Relaxed surfaces of OsTa4 (R-3m)

Miller indices refer to the conventional cell with roughly a = 4.6 Å, c = 14.1 Å. A slab's termination, or an adsorbate's site, needn't be the most stable one. Unless it was free, the lattice is the bulk crystal's, which may come from another functional.

A (11-20) slab (4 Os and 16 Ta atoms), relaxed in r2SCAN:
20
Lattice="5.3893 0 0 1.5201 6.8983 0 0 0 21.7497" pbc="T T F"
Ta 2.318 1.346 7.439
Ta 4.591 5.552 7.439
Ta 4.875 2.71 7.501
Ta 2.034 4.188 7.501
Os 0 0 7.663
Ta 3.924 0.711 9.72
Ta 1.041 2.097 9.734
Os 3.455 3.449 9.705
Ta 5.869 4.802 9.734
Ta 2.986 6.187 9.72
Os 0 0 12.045
Ta 2.414 1.352 12.015
Ta 4.92 2.738 12.03
Ta 1.989 4.16 12.03
Ta 4.495 5.546 12.015
Os 3.455 3.449 14.086
Ta 3.969 0.739 14.249
Ta 2.94 6.16 14.249
Ta 1.136 2.103 14.311
Ta 5.773 4.796 14.311

A (11-20) slab with H added as an adsorbate (1 H, 8 Os and 32 Ta atoms), relaxed in r2SCAN with the first 20 atoms held:
41
Lattice="-3.8692 6.8983 0 -6.9093 -6.8983 0 0 0 21.7497" pbc="T T F"
Ta -7.708 -1.346 6.189
Ta -2.318 -1.346 6.189
Ta -8.46 1.346 6.189
Ta -3.071 1.346 6.189
Ta -7.424 -4.188 6.251
Ta -4.875 -2.71 6.251
Ta -5.904 2.71 6.251
Ta -3.355 4.188 6.251
Os -5.389 0 6.413
Os 0 0 6.413
Ta -5.869 -4.802 8.484
Os -3.455 -3.449 8.455
Ta -6.43 -2.097 8.484
Ta -9.313 -0.711 8.47
Ta -3.924 -0.711 8.47
Ta -6.855 0.711 8.47
Ta -1.466 0.711 8.47
Ta -4.349 2.097 8.484
Os -1.935 3.449 8.455
Ta -4.91 4.802 8.484
Ta -7.381 -4.16 10.787
Ta -4.919 -2.732 10.778
Ta -2.411 -1.351 10.77
Ta -7.804 -1.35 10.765
Os -5.393 0.001 10.791
Os -0.001 -0.002 10.798
Ta -2.978 1.346 10.762
Ta -8.37 1.352 10.77
Ta -5.859 2.739 10.78
Ta -3.393 4.157 10.783
Os -8.84 -3.441 12.843
Os -3.458 -3.442 12.842
Ta -9.364 -0.755 13.037
Ta -3.97 -0.742 13.014
Ta -1.442 0.706 13.024
Ta -6.82 0.758 13.008
Ta -5.768 -4.762 13.059
Ta -6.534 -2.084 13.058
Ta -4.242 2.074 13.055
Ta -4.993 4.762 13.061
H -6.586 -6.27 14.066

A (11-20) slab with H added as an adsorbate (1 H, 8 Os and 32 Ta atoms), relaxed in r2SCAN with the first 20 atoms held:
41
Lattice="-3.8692 6.8983 0 -6.9093 -6.8983 0 0 0 21.7497" pbc="T T F"
Ta -7.708 -1.346 6.189
Ta -2.318 -1.346 6.189
Ta -8.46 1.346 6.189
Ta -3.071 1.346 6.189
Ta -7.424 -4.188 6.251
Ta -4.875 -2.71 6.251
Ta -5.904 2.71 6.251
Ta -3.355 4.188 6.251
Os -5.389 0 6.413
Os 0 0 6.413
Ta -5.869 -4.802 8.484
Os -3.455 -3.449 8.455
Ta -6.43 -2.097 8.484
Ta -9.313 -0.711 8.47
Ta -3.924 -0.711 8.47
Ta -6.855 0.711 8.47
Ta -1.466 0.711 8.47
Ta -4.349 2.097 8.484
Os -1.935 3.449 8.455
Ta -4.91 4.802 8.484
Ta -7.378 -4.159 10.781
Ta -4.919 -2.748 10.788
Ta -2.415 -1.353 10.779
Ta -7.8 -1.349 10.764
Os -10.775 0 10.794
Os -5.388 0.005 10.791
Ta -8.366 1.35 10.773
Ta -2.976 1.357 10.77
Ta -5.862 2.735 10.785
Ta -3.393 4.168 10.772
Os -1.945 3.463 12.841
Os -7.328 3.401 12.871
Ta -9.344 -0.735 13.018
Ta -3.983 -0.707 13.004
Ta -6.804 0.732 13.007
Ta -1.424 0.76 13.005
Ta -5.773 -4.791 13.07
Ta -6.529 -2.112 13.058
Ta -4.258 2.114 13.065
Ta -4.968 4.824 13.065
H -2.941 -2.253 14.059

A (01-15) slab (4 Os and 16 Ta atoms), relaxed in r2SCAN:
20
Lattice="4.5664 0 0 2.2832 8.0954 0 0 0 21.8873" pbc="T T F"
Ta 4.566 1.621 7.433
Ta 2.283 6.418 7.521
Ta 2.283 0.074 7.558
Ta 2.283 3.322 7.558
Os 4.566 4.876 7.713
Ta 4.566 0.068 9.778
Os 2.283 1.659 9.76
Ta 4.566 3.243 9.751
Ta 4.566 6.502 9.774
Ta 2.283 4.937 9.857
Ta 2.283 3.25 12.03
Ta 2.283 0.024 12.109
Ta 4.566 1.685 12.113
Ta 4.566 4.945 12.137
Os 2.283 6.528 12.127
Os 4.566 3.312 14.174
Ta 4.566 0.018 14.329
Ta 2.283 4.865 14.329
Ta 2.283 1.77 14.367
Ta 4.566 6.566 14.454

A (01-15) slab with H added as an adsorbate (1 H, 8 Os and 32 Ta atoms), relaxed in r2SCAN with the first 20 atoms held:
41
Lattice="2.2832 8.0954 0 -9.1329 0 0 0 0 21.8873" pbc="T T F"
Ta -4.566 1.621 6.183
Ta 0 1.621 6.183
Ta -6.85 0.074 6.308
Ta -2.283 0.074 6.308
Ta -6.85 3.322 6.308
Ta -2.283 3.322 6.308
Ta -6.85 6.418 6.271
Ta -2.283 6.418 6.271
Os -4.566 4.876 6.463
Os 0 4.876 6.463
Ta -4.566 0.068 8.528
Ta 0 0.068 8.528
Os -6.85 1.659 8.51
Os -2.283 1.659 8.51
Ta -4.566 3.243 8.501
Ta 0 3.243 8.501
Ta -4.566 6.502 8.524
Ta 0 6.502 8.524
Ta -6.85 4.937 8.607
Ta -2.283 4.937 8.607
Ta -2.277 3.249 10.777
Ta -6.844 3.251 10.781
Ta -6.843 0.022 10.874
Ta -2.284 0.023 10.861
Ta -4.561 1.687 10.868
Ta 0.003 1.682 10.864
Ta -4.562 4.945 10.878
Ta 0.004 4.941 10.885
Os -6.852 6.529 10.88
Os -2.281 6.526 10.884
Os -4.551 3.326 12.922
Os -0.007 3.303 12.922
Ta -4.52 0.015 13.081
Ta -0.003 0.015 13.076
Ta -6.816 1.771 13.148
Ta -2.274 1.774 13.122
Ta -6.852 4.855 13.082
Ta -2.27 4.865 13.084
Ta -4.573 6.568 13.232
Ta -0.005 6.552 13.211
H -7.502 0.145 14.215

A (01-15) slab with H added as an adsorbate (1 H, 8 Os and 32 Ta atoms), relaxed in r2SCAN with the first 20 atoms held:
41
Lattice="2.2832 8.0954 0 -9.1329 0 0 0 0 21.8873" pbc="T T F"
Ta -4.566 1.621 6.183
Ta 0 1.621 6.183
Ta -6.85 0.074 6.308
Ta -2.283 0.074 6.308
Ta -6.85 3.322 6.308
Ta -2.283 3.322 6.308
Ta -6.85 6.418 6.271
Ta -2.283 6.418 6.271
Os -4.566 4.876 6.463
Os 0 4.876 6.463
Ta -4.566 0.068 8.528
Ta 0 0.068 8.528
Os -6.85 1.659 8.51
Os -2.283 1.659 8.51
Ta -4.566 3.243 8.501
Ta 0 3.243 8.501
Ta -4.566 6.502 8.524
Ta 0 6.502 8.524
Ta -6.85 4.937 8.607
Ta -2.283 4.937 8.607
Ta -6.849 3.248 10.78
Ta -2.285 3.25 10.78
Ta -6.845 0.021 10.866
Ta -2.282 0.023 10.862
Ta -4.565 1.683 10.86
Ta 0.003 1.685 10.863
Ta -4.566 4.941 10.89
Ta 0 4.945 10.886
Os -6.843 6.53 10.883
Os -2.283 6.529 10.889
Os -4.564 3.296 12.924
Os 0.007 3.317 12.92
Ta -9.12 0.031 13.085
Ta -4.556 0.015 13.111
Ta -6.853 1.76 13.119
Ta -2.273 1.773 13.12
Ta -6.846 4.847 13.086
Ta -2.309 4.857 13.117
Ta -4.614 6.562 13.206
Ta 0.015 6.558 13.187
H -1.714 6.49 14.212

A (01-15) slab with H added as an adsorbate (1 H, 8 Os and 32 Ta atoms), relaxed in r2SCAN with the first 20 atoms held:
41
Lattice="2.2832 8.0954 0 -9.1329 0 0 0 0 21.8873" pbc="T T F"
Ta -4.566 1.621 6.183
Ta 0 1.621 6.183
Ta -6.85 0.074 6.308
Ta -2.283 0.074 6.308
Ta -6.85 3.322 6.308
Ta -2.283 3.322 6.308
Ta -6.85 6.418 6.271
Ta -2.283 6.418 6.271
Os -4.566 4.876 6.463
Os 0 4.876 6.463
Ta -4.566 0.068 8.528
Ta 0 0.068 8.528
Os -6.85 1.659 8.51
Os -2.283 1.659 8.51
Ta -4.566 3.243 8.501
Ta 0 3.243 8.501
Ta -4.566 6.502 8.524
Ta 0 6.502 8.524
Ta -6.85 4.937 8.607
Ta -2.283 4.937 8.607
Ta -6.845 3.246 10.784
Ta -2.283 3.251 10.796
Ta -6.841 0.022 10.859
Ta -2.274 0.023 10.856
Ta -4.567 1.682 10.868
Ta 0.008 1.683 10.866
Ta -4.569 4.942 10.89
Ta 0.01 4.944 10.885
Os -6.843 6.528 10.878
Os -2.274 6.53 10.878
Os 0.023 3.306 12.925
Os -4.621 3.304 12.964
Ta -9.116 0.006 13.084
Ta -4.554 0.01 13.08
Ta -2.244 1.74 13.119
Ta -6.841 1.76 13.124
Ta -6.839 4.852 13.09
Ta -2.259 4.886 13.076
Ta -4.565 6.562 13.2
Ta 0.012 6.572 13.204
H -3.277 3.306 14.132
